Relaxed structures from a DFT study of Ni on Al's site at the top of the slip by 1/6[11-2] on (111) in Al (Fm-3m)

They can include metastable forms and reference structures, such as a clean host or a free molecule. Learned potentials proposed many of the starting structures, and made any amorphous part.

A guest at one site (Al119Ni), relaxed in r2SCAN with the slip held:
120
Lattice="8.4746 -4.8928 0 0 9.7857 0 -0.5367 1.3211 23.1766" pbc="T T T"
Al 5.65 -1.631 1.106
Al 1.414 0.816 1.107
Al 4.237 0.816 1.106
Al 7.062 0.815 1.107
Al -0.001 3.262 1.106
Al 2.826 3.261 1.107
Al 5.651 3.262 1.107
Al 1.412 5.709 1.107
Al 4.236 5.708 1.107
Al 7.062 5.708 1.107
Al 0 8.155 1.108
Al 2.824 8.154 1.105
Al 4.236 -0.816 3.42
Al 7.061 -0.816 3.418
Al 0.001 1.631 3.418
Al 2.826 1.631 3.43
Al 5.651 1.632 3.422
Al 1.412 4.077 3.42
Al 4.239 4.077 3.421
Al 7.063 4.078 3.421
Al -0.001 6.524 3.414
Al 2.824 6.523 3.418
Al 5.649 6.522 3.414
Al 1.413 8.971 3.419
Al 7.06 -2.452 5.727
Al 5.647 0.002 5.734
Al 7.066 2.45 5.74
Al -0.007 4.897 5.731
Al 2.825 4.889 5.733
Al 5.655 4.894 5.741
Al 1.407 7.34 5.727
Al 4.237 7.331 5.731
Al 0.004 9.788 5.739
Al 2.825 0.003 5.751
Al 1.415 2.445 5.75
Al 4.24 2.448 5.752
Al 5.638 -1.631 8.035
Al -0.03 3.272 8.021
Al 5.675 3.276 8.049
Al 1.406 5.698 8.034
Al 2.819 8.124 8.021
Al 1.446 0.835 8.084
Al 4.208 0.834 8.068
Al 7.033 0.833 8.058
Al 2.826 3.228 8.067
Al 4.237 5.674 8.058
Al 7.092 5.716 8.068
Al 0.022 8.177 8.069
Ni 2.861 1.652 10.125
Al 4.216 -0.807 10.285
Al 7.053 -0.823 10.341
Al 1.41 4.056 10.284
Al 2.813 6.519 10.342
Al 5.529 1.623 10.366
Al 0.132 1.651 10.373
Al 4.169 3.976 10.365
Al 7.06 4.077 10.381
Al -0.023 6.546 10.357
Al 5.657 6.492 10.357
Al 1.496 9.073 10.372
Al 3.657 0.553 12.54
Al 2.307 2.891 12.539
Al 5.104 -1.914 12.69
Al 7.937 -1.943 12.716
Al 6.526 0.518 12.707
Al 7.948 2.946 12.748
Al 0.895 5.377 12.688
Al 3.712 5.393 12.706
Al 6.526 5.41 12.747
Al 2.287 7.846 12.716
Al 0.839 0.484 12.764
Al 5.145 2.97 12.755
Al 3.7 -1.109 15.001
Al 6.521 -1.12 15.024
Al 2.298 1.327 14.975
Al 5.1 1.314 15.016
Al 7.941 1.314 15.032
Al 0.89 3.759 15.001
Al 3.688 3.76 15.016
Al 2.291 6.208 15.024
Al 5.109 6.22 15.032
Al 7.935 -3.566 15.051
Al 6.528 3.769 15.056
Al 0.879 8.655 15.051
Al 6.521 -2.753 17.345
Al 2.292 -0.304 17.335
Al 5.113 -0.31 17.339
Al 7.943 -0.316 17.333
Al 0.883 2.137 17.335
Al 3.698 2.135 17.337
Al 6.524 2.13 17.339
Al 2.289 4.583 17.339
Al 5.106 4.585 17.339
Al 0.877 7.024 17.345
Al 3.698 7.036 17.333
Al 7.939 4.584 17.353
Al 5.111 -1.942 19.655
Al 7.939 -1.941 19.653
Al 0.877 0.507 19.656
Al 3.701 0.507 19.658
Al 6.527 0.504 19.654
Al 2.29 2.952 19.657
Al 5.113 2.952 19.652
Al 7.937 2.95 19.657
Al 0.875 5.397 19.656
Al 3.7 5.4 19.655
Al 6.523 5.399 19.658
Al 2.288 7.846 19.652
Al 7.938 -3.571 21.968
Al 3.7 -1.126 21.968
Al 6.525 -1.126 21.968
Al 2.289 1.322 21.968
Al 5.114 1.322 21.967
Al 7.938 1.321 21.969
Al 0.876 3.767 21.967
Al 3.701 3.768 21.966
Al 6.526 3.767 21.969
Al 2.288 6.214 21.968
Al 5.112 6.214 21.969
Al 0.876 8.661 21.967

A guest at one site (Al119Ni), relaxed in r2SCAN with the slip held:
120
Lattice="8.4746 -4.8928 0 0 9.7857 0 -0.5367 1.3211 23.1766" pbc="T T T"
Al 5.649 -1.631 1.11
Al 1.413 0.815 1.12
Al 4.236 0.816 1.113
Al 7.062 0.815 1.105
Al -0.001 3.26 1.112
Al 2.825 3.261 1.112
Al 5.651 3.262 1.11
Al 1.412 5.708 1.11
Al 4.237 5.708 1.105
Al 7.063 5.709 1.111
Al 0.002 8.155 1.112
Al 2.823 8.155 1.112
Al 4.232 -0.813 3.425
Al 7.06 -0.814 3.42
Al 0.003 1.629 3.444
Al 2.822 1.63 3.443
Al 5.652 1.632 3.419
Al 1.412 4.071 3.425
Al 4.239 4.079 3.419
Al 7.069 4.082 3.426
Al -0.001 6.521 3.419
Al 2.825 6.521 3.419
Al 5.648 6.524 3.419
Al 1.412 8.974 3.444
Al 7.043 -2.438 5.723
Al 5.629 0.01 5.737
Al 4.257 2.458 5.722
Al 7.08 2.46 5.738
Al 0 4.87 5.735
Al 2.822 4.869 5.737
Al 5.67 4.902 5.738
Al 1.41 7.318 5.723
Al 4.218 7.351 5.736
Al 2.79 0.021 5.777
Al 1.414 2.406 5.777
Al 0.038 9.808 5.787
Al 5.645 -1.632 8.026
Ni 1.433 0.827 7.953
Al 4.164 0.816 8.021
Al 7.06 0.818 8.028
Al 0.034 3.196 8.019
Al 2.789 3.197 8.021
Al 5.651 3.263 8.029
Al 1.409 5.705 8.026
Al 4.239 5.705 8.028
Al 7.133 5.705 8.029
Al 0.033 8.218 8.029
Al 2.785 8.218 8.018
Al 4.249 -0.829 10.334
Al 7.077 -0.821 10.314
Al 0.041 1.611 10.261
Al 2.786 1.608 10.273
Al 5.626 1.621 10.324
Al 1.407 4.095 10.334
Al 4.218 4.062 10.323
Al 2.828 6.541 10.314
Al 5.673 6.512 10.329
Al 0.002 6.551 10.329
Al 1.415 9.015 10.262
Al 7.051 4.071 10.351
Al 7.944 -1.951 12.691
Al 5.115 -1.94 12.714
Al 0.869 0.502 12.674
Al 3.698 0.515 12.699
Al 6.526 0.504 12.706
Al 2.295 2.945 12.699
Al 7.935 2.948 12.728
Al 5.119 2.955 12.715
Al 0.878 5.401 12.715
Al 3.7 5.4 12.706
Al 6.52 5.398 12.728
Al 2.283 7.855 12.692
Al 7.941 -3.572 15.029
Al 3.7 -1.123 15.028
Al 6.529 -1.127 15.026
Al 2.285 1.319 15.025
Al 5.113 1.319 15.03
Al 7.937 1.317 15.036
Al 0.877 3.766 15.028
Al 3.698 3.768 15.03
Al 6.525 3.767 15.042
Al 2.289 6.218 15.027
Al 5.11 6.215 15.036
Al 0.878 8.663 15.029
Al 6.526 -2.756 17.342
Al 2.288 -0.308 17.345
Al 5.114 -0.31 17.342
Al 7.939 -0.312 17.344
Al 0.877 2.136 17.345
Al 3.699 2.136 17.34
Al 6.525 2.135 17.347
Al 2.288 4.584 17.342
Al 5.111 4.583 17.347
Al 7.939 4.584 17.345
Al 0.876 7.03 17.341
Al 3.699 7.03 17.344
Al 5.113 -1.941 19.66
Al 7.938 -1.941 19.659
Al 0.876 0.507 19.659
Al 3.701 0.506 19.658
Al 6.525 0.505 19.661
Al 2.289 2.952 19.657
Al 5.113 2.952 19.66
Al 7.938 2.952 19.659
Al 0.876 5.398 19.66
Al 3.7 5.398 19.661
Al 6.525 5.399 19.66
Al 2.288 7.845 19.659
Al 7.938 -3.572 21.972
Al 3.7 -1.125 21.972
Al 6.524 -1.125 21.972
Al 2.287 1.321 21.972
Al 5.113 1.321 21.973
Al 7.938 1.321 21.973
Al 0.876 3.766 21.972
Al 3.702 3.768 21.973
Al 6.526 3.769 21.973
Al 2.287 6.214 21.974
Al 5.113 6.214 21.973
Al 0.875 8.66 21.972

A guest at one site (Al119Ni), relaxed in r2SCAN with the slip held:
120
Lattice="8.4746 -4.8928 0 0 9.7857 0 -0.5367 1.3211 23.1766" pbc="T T T"
Al 5.648 -1.63 1.111
Al 1.412 0.82 1.137
Al 4.231 0.819 1.118
Al 7.061 0.817 1.111
Al 0.004 3.26 1.136
Al 2.82 3.26 1.137
Al 5.652 3.262 1.111
Al 1.412 5.701 1.118
Al 4.239 5.71 1.111
Al 7.069 5.713 1.118
Al 0 8.152 1.111
Al 2.826 8.152 1.111
Al 4.219 -0.802 3.425
Al 7.044 -0.805 3.411
Al 5.629 1.641 3.425
Al 4.256 4.088 3.412
Al 7.081 4.09 3.426
Al 0.002 6.501 3.425
Al 2.823 6.5 3.424
Al 5.67 6.534 3.426
Al 1.413 8.949 3.412
Al 0.037 1.653 3.474
Al 2.787 1.652 3.474
Al 1.413 4.034 3.474
Al 7.135 -2.446 5.717
Al 5.651 0 5.716
Al 2.788 0.065 5.715
Ni 1.408 2.442 5.7
Al 4.165 2.447 5.714
Al 7.062 2.447 5.716
Al 0.038 4.829 5.715
Al 2.789 4.83 5.714
Al 5.65 4.893 5.717
Al 1.412 7.34 5.716
Al 4.237 7.339 5.716
Al 0.037 9.85 5.716
Al 2.787 3.239 7.949
Al 5.671 -1.643 8.006
Al 4.255 0.806 8.017
Al 7.082 0.802 8.005
Al 1.412 0.859 7.951
Al 0.038 3.24 7.951
Al 5.629 3.252 8.005
Al 1.412 5.728 8.017
Al 4.219 5.695 8.005
Al 7.046 5.699 8.019
Al 0.001 8.18 8.007
Al 2.823 8.179 8.005
Al 4.237 -0.819 10.328
Al 7.07 -0.818 10.317
Al 0.006 1.634 10.3
Al 2.822 1.632 10.3
Al 5.649 1.633 10.327
Al 1.412 4.073 10.3
Al 4.227 4.071 10.323
Al 7.062 4.077 10.33
Al -0.003 6.526 10.328
Al 2.827 6.522 10.328
Al 5.649 6.524 10.331
Al 1.414 8.979 10.318
Al 5.112 -1.94 12.72
Al 7.937 -1.944 12.71
Al 0.872 0.507 12.71
Al 3.7 0.51 12.712
Al 6.527 0.504 12.712
Al 2.288 2.952 12.706
Al 5.115 2.952 12.719
Al 7.938 2.951 12.72
Al 0.879 5.396 12.712
Al 3.701 5.4 12.719
Al 6.524 5.397 12.72
Al 2.287 7.848 12.712
Al 7.938 -3.571 15.037
Al 3.7 -1.125 15.036
Al 6.527 -1.126 15.035
Al 2.288 1.323 15.035
Al 5.113 1.321 15.036
Al 7.939 1.32 15.036
Al 0.876 3.766 15.035
Al 3.699 3.767 15.036
Al 6.525 3.767 15.04
Al 2.288 6.214 15.036
Al 5.112 6.214 15.04
Al 0.876 8.661 15.034
Al 6.526 -2.756 17.35
Al 2.288 -0.31 17.349
Al 5.113 -0.311 17.35
Al 7.938 -0.31 17.348
Al 0.876 2.138 17.349
Al 3.701 2.137 17.348
Al 2.288 4.583 17.347
Al 7.938 4.583 17.35
Al 0.876 7.029 17.35
Al 6.525 2.136 17.351
Al 5.113 4.583 17.351
Al 3.7 7.029 17.351
Al 5.114 -1.941 19.665
Al 7.938 -1.941 19.666
Al 0.876 0.505 19.665
Al 3.7 0.506 19.665
Al 6.524 0.506 19.665
Al 2.287 2.952 19.665
Al 5.113 2.952 19.666
Al 7.939 2.952 19.666
Al 0.876 5.397 19.665
Al 3.702 5.399 19.665
Al 6.526 5.4 19.666
Al 2.287 7.845 19.666
Al 7.94 -3.571 21.979
Al 3.701 -1.125 21.971
Al 6.527 -1.124 21.979
Al 2.286 1.322 21.979
Al 5.112 1.322 21.977
Al 7.938 1.319 21.979
Al 0.876 3.767 21.987
Al 3.699 3.768 21.98
Al 6.526 3.768 21.971
Al 2.288 6.212 21.979
Al 5.114 6.214 21.976
Al 0.876 8.66 21.977

A guest at one site (Al119Ni), relaxed in r2SCAN with the slip held:
120
Lattice="8.4746 -4.8928 0 0 9.7857 0 -0.5367 1.3211 23.1766" pbc="T T T"
Al 5.632 -1.618 1.117
Al 7.042 0.825 1.117
Al -0.017 3.272 1.105
Al 5.666 3.271 1.105
Al 1.414 5.686 1.116
Al 4.235 5.685 1.116
Al 7.082 5.718 1.118
Al 2.825 8.135 1.105
Al 0.018 8.167 1.118
Al 1.45 0.838 1.169
Al 4.199 0.837 1.168
Al 2.825 3.218 1.168
Al 4.201 -0.752 3.405
Al 7.062 -0.815 3.405
Al 0.073 1.631 3.407
Ni 2.825 1.631 3.41
Al 5.577 1.631 3.405
Al 1.449 4.014 3.405
Al 4.201 4.014 3.406
Al 7.062 4.078 3.406
Al 0 6.524 3.405
Al 2.825 6.524 3.405
Al 5.65 6.523 3.405
Al 1.449 9.034 3.406
Al 2.825 0.043 5.647
Al 1.45 2.425 5.646
Al 4.2 2.424 5.646
Al 7.082 -2.456 5.697
Al 5.666 -0.01 5.709
Al 7.043 2.436 5.696
Al 0.018 4.88 5.696
Al 2.824 4.913 5.709
Al 5.631 4.881 5.695
Al 1.415 7.362 5.697
Al 4.235 7.363 5.697
Al -0.017 9.776 5.709
Al 5.652 -1.632 8.011
Al 1.416 0.817 7.985
Al 4.234 0.817 7.986
Al 7.063 0.814 8.01
Al 0.008 3.259 8.002
Al 2.825 3.258 7.986
Al 5.642 3.257 8.003
Al 1.412 5.711 8.011
Al 4.237 5.711 8.011
Al 7.06 5.707 8.011
Al -0.002 8.154 8.01
Al 2.826 8.163 8.003
Al 4.238 -0.816 10.327
Al 7.062 -0.816 10.329
Al 0.002 1.631 10.326
Al 2.825 1.631 10.32
Al 5.648 1.63 10.328
Al 1.413 4.078 10.327
Al 4.236 4.077 10.327
Al 7.062 4.077 10.329
Al -0.001 6.524 10.335
Al 2.825 6.524 10.329
Al 5.65 6.523 10.335
Al 1.413 8.971 10.327
Al 5.113 -1.94 12.72
Al 7.938 -1.941 12.718
Al 0.875 0.505 12.719
Al 3.7 0.507 12.719
Al 6.526 0.507 12.719
Al 2.289 2.95 12.72
Al 5.113 2.952 12.719
Al 7.938 2.952 12.722
Al 0.876 5.397 12.72
Al 3.702 5.398 12.718
Al 6.525 5.398 12.721
Al 2.288 7.844 12.718
Al 7.938 -3.572 15.042
Al 3.7 -1.125 15.041
Al 6.526 -1.126 15.042
Al 2.288 1.322 15.041
Al 5.113 1.322 15.041
Al 7.938 1.321 15.043
Al 0.876 3.767 15.04
Al 3.701 3.767 15.04
Al 6.525 3.767 15.044
Al 2.288 6.214 15.043
Al 5.112 6.214 15.043
Al 0.875 8.66 15.042
Al 6.526 -2.756 17.355
Al 2.288 -0.311 17.355
Al 5.113 -0.309 17.356
Al 7.937 -0.31 17.356
Al 0.876 2.137 17.356
Al 3.699 2.137 17.356
Al 6.526 2.137 17.357
Al 2.288 4.581 17.356
Al 5.115 4.584 17.356
Al 7.938 4.584 17.356
Al 0.876 7.029 17.356
Al 3.7 7.029 17.356
Al 5.113 -1.941 19.665
Al 7.939 -1.94 19.672
Al 0.878 0.506 19.672
Al 3.699 0.506 19.672
Al 6.524 0.506 19.67
Al 2.288 2.952 19.679
Al 5.111 2.953 19.673
Al 7.938 2.952 19.665
Al 0.875 5.397 19.672
Al 3.701 5.397 19.672
Al 6.526 5.399 19.669
Al 2.288 7.844 19.67
Al 7.944 -3.567 21.986
Al 3.701 -1.128 21.979
Al 6.524 -1.125 21.979
Al 2.288 1.326 22.003
Al 5.106 1.325 21.986
Al 7.936 1.323 21.979
Al 0.88 3.765 22.003
Al 3.696 3.765 22.003
Al 6.527 3.768 21.979
Al 2.288 6.206 21.986
Al 5.114 6.215 21.979
Al 0.875 8.658 21.979

A guest at one site (Al119Ni), relaxed in r2SCAN with the slip held:
120
Lattice="8.4746 -4.8928 0 0 9.7857 0 -0.5367 1.3211 23.1766" pbc="T T T"
Al 5.65 -1.631 1.099
Ni 1.413 0.815 1.103
Al 4.165 0.816 1.098
Al 7.062 0.816 1.098
Al 0.036 3.199 1.099
Al 2.788 3.198 1.099
Al 5.65 3.262 1.099
Al 1.412 5.708 1.099
Al 4.237 5.707 1.099
Al 7.135 5.708 1.099
Al 0.036 8.218 1.099
Al 2.789 8.218 1.099
Al 0.038 1.609 3.336
Al 2.787 1.609 3.337
Al 1.413 9.014 3.337
Al 4.254 -0.825 3.399
Al 7.08 -0.828 3.387
Al 5.63 1.621 3.386
Al 1.412 4.097 3.399
Al 4.219 4.065 3.386
Al 7.045 4.068 3.399
Al 0.002 6.547 3.387
Al 2.823 6.546 3.387
Al 5.67 6.514 3.387
Al 7.069 -2.45 5.695
Al 2.821 0.001 5.679
Al 5.652 -0.001 5.702
Al 1.412 2.442 5.679
Al 4.231 2.442 5.696
Al 7.061 2.446 5.702
Al -0.001 4.896 5.703
Al 2.825 4.895 5.703
Al 5.648 4.892 5.702
Al 1.412 7.347 5.696
Al 4.239 7.337 5.703
Al 0.004 9.787 5.679
Al 5.651 -1.632 8.012
Al 1.412 0.815 8.003
Al 4.236 0.815 8.01
Al 7.062 0.816 8.017
Al 0.001 3.262 8.01
Al 2.823 3.262 8.01
Al 5.649 3.261 8.012
Al 1.412 5.709 8.012
Al 4.237 5.708 8.017
Al 7.064 5.707 8.009
Al 0 8.156 8.01
Al 2.825 8.156 8.01
Al 4.237 -0.816 10.332
Al 7.062 -0.816 10.334
Al 0.002 1.631 10.333
Al 2.825 1.631 10.332
Al 5.649 1.631 10.334
Al 1.413 4.078 10.333
Al 4.237 4.077 10.334
Al 7.062 4.077 10.333
Al 0 6.524 10.333
Al 2.824 6.523 10.333
Al 5.65 6.523 10.333
Al 1.413 8.972 10.333
Al 5.113 -1.941 12.726
Al 7.939 -1.942 12.724
Al 0.876 0.507 12.725
Al 3.701 0.506 12.723
Al 6.525 0.505 12.726
Al 2.288 2.952 12.723
Al 5.113 2.952 12.727
Al 7.937 2.952 12.725
Al 0.876 5.398 12.726
Al 3.7 5.399 12.726
Al 6.525 5.399 12.725
Al 2.288 7.845 12.724
Al 7.938 -3.572 15.049
Al 3.7 -1.125 15.048
Al 6.524 -1.125 15.048
Al 2.287 1.321 15.048
Al 5.113 1.321 15.049
Al 7.938 1.321 15.049
Al 0.876 3.766 15.048
Al 3.702 3.768 15.048
Al 6.526 3.768 15.049
Al 2.288 6.214 15.049
Al 5.113 6.214 15.048
Al 0.875 8.659 15.048
Al 6.527 -2.755 17.362
Al 2.286 -0.309 17.363
Al 5.112 -0.309 17.361
Al 7.937 -0.312 17.362
Al 0.876 2.136 17.37
Al 3.699 2.138 17.364
Al 6.526 2.137 17.355
Al 2.289 4.581 17.362
Al 5.114 4.583 17.36
Al 7.94 4.583 17.363
Al 0.876 7.028 17.361
Al 3.701 7.029 17.355
Al 5.111 -1.94 19.672
Al 7.942 -1.943 19.697
Al 0.876 0.511 19.697
Al 3.693 0.51 19.68
Al 6.524 0.507 19.672
Al 2.283 2.95 19.697
Al 7.938 2.95 19.672
Al 5.115 2.953 19.672
Al 0.876 5.39 19.679
Al 3.702 5.399 19.672
Al 6.532 5.403 19.679
Al 2.289 7.842 19.672
Al 3.683 -1.113 21.985
Al 6.509 -1.116 21.972
Al -0.499 1.344 22.037
Al 2.25 1.343 22.036
Al 5.093 1.331 21.985
Al 7.94 1.299 21.985
Al 0.876 3.723 22.036
Al 3.717 3.777 21.973
Al 6.543 3.78 21.986
Al 2.286 6.191 21.985
Al 5.133 6.223 21.986
Al 0.876 8.641 21.973
